Relaxed crystal structures

Mo54N (P-4m2), no spin, relaxed in r2SCAN:
{"group": "P-4m2", "cell": {"a": 9.499, "c": 9.463}, "sites": [["N", "1a", 0, 0, 0], ["Mo", "4j", 0.1856, 0, 0.0873], ["Mo", "4j", 0.1668, 0, 0.4161], ["Mo", "4j", 0.1691, 0, 0.7465], ["Mo", "2g", 0, 0.5, 0.917], ["Mo", "2g", 0, 0.5, 0.5828], ["Mo", "2g", 0, 0.5, 0.2505], ["Mo", "8l", 0.1683, 0.3343, 0.0839], ["Mo", "8l", 0.1662, 0.3334, 0.4158], ["Mo", "8l", 0.1684, 0.3361, 0.7469], ["Mo", "4k", 0.3336, 0.5, 0.9172], ["Mo", "4k", 0.3342, 0.5, 0.583], ["Mo", "4k", 0.3337, 0.5, 0.2509]]}

Mo54C (P-4m2), no spin, relaxed in r2SCAN:
{"group": "P-4m2", "cell": {"a": 9.512, "c": 9.441}, "sites": [["C", "1a", 0, 0, 0], ["Mo", "4j", 0.1909, 0, 0.0854], ["Mo", "4j", 0.1668, 0, 0.4163], ["Mo", "4j", 0.1667, 0, 0.7512], ["Mo", "2g", 0, 0.5, 0.9172], ["Mo", "2g", 0, 0.5, 0.5826], ["Mo", "2g", 0, 0.5, 0.2508], ["Mo", "8l", 0.1694, 0.3353, 0.0843], ["Mo", "8l", 0.1659, 0.3328, 0.4152], ["Mo", "8l", 0.1691, 0.3364, 0.7461], ["Mo", "4k", 0.334, 0.5, 0.9172], ["Mo", "4k", 0.3339, 0.5, 0.5831], ["Mo", "4k", 0.3339, 0.5, 0.2517]]}

Mo2Si (I4/mcm), relaxed in PBEsol:
{"group": "I4/mcm", "cell": {"a": 5.905, "c": 4.899}, "sites": [["Mo", "8h", 0.1572, 0.6572, 0], ["Si", "4a", 0, 0, 0.25]]}
